Relaxed surfaces of BaCdS2 (Pnma)

Miller indices refer to the conventional cell with roughly a = 7.3 Å, b = 4.2 Å, c = 13.9 Å. A slab's termination, or an adsorbate's site, needn't be the most stable one. Unless it was free, the lattice is the bulk crystal's, which may come from another functional.

A (101) slab (8 Ba, 8 Cd and 16 S atoms), relaxed in r2SCAN+rVV10:
32
Lattice="4.1886 0 0 0 15.6509 0 0 0 28.5793" pbc="T T F"
Cd 3.141 0.703 8.574
S 3.141 3.088 8.82
S 1.047 15.164 9.138
Ba 3.141 9.03 9.415
S 1.047 11.183 9.676
Cd 3.141 5.325 9.837
S 1.047 6.755 9.758
Ba 3.141 13.358 10.773
Ba 1.047 2.404 11.147
Cd 1.047 10.445 12.15
S 3.141 4.469 12.337
S 3.141 9.055 12.534
S 3.141 0.51 12.702
S 1.047 12.766 13.089
Ba 1.047 6.739 13.171
Cd 1.047 15.335 13.852
Cd 3.141 3.67 14.727
Ba 3.141 12.266 15.409
S 3.141 6.239 15.49
S 1.047 2.844 15.877
S 1.047 9.95 16.046
S 1.047 14.535 16.242
Cd 3.141 8.56 16.43
Ba 3.141 0.95 17.433
Ba 1.047 5.647 17.806
Cd 1.047 13.68 18.743
S 3.141 12.25 18.821
S 3.141 7.822 18.904
Ba 1.047 9.975 19.165
S 3.141 3.84 19.441
S 1.047 0.266 19.759
Cd 1.047 2.651 20.006

A (001) slab (4 Ba, 4 Cd and 8 S atoms), relaxed in r2SCAN+rVV10:
16
Lattice="4.1886 0 0 0 7.2451 0 0 0 29.0113" pbc="T T F"
S 3.141 1.744 7.982
Cd 1.047 2.398 9.092
Ba 3.141 6.329 9.56
S 1.047 4.341 10.756
S 1.047 0.639 11.237
Ba 3.141 2.629 12.478
Cd 1.047 6.074 12.936
S 3.141 5.38 14.167
S 1.047 1.865 14.844
Cd 3.141 1.171 16.075
Ba 1.047 4.616 16.533
S 3.141 6.606 17.774
S 3.141 2.904 18.256
Ba 1.047 0.916 19.451
Cd 3.141 4.847 19.919
S 1.047 5.501 21.03
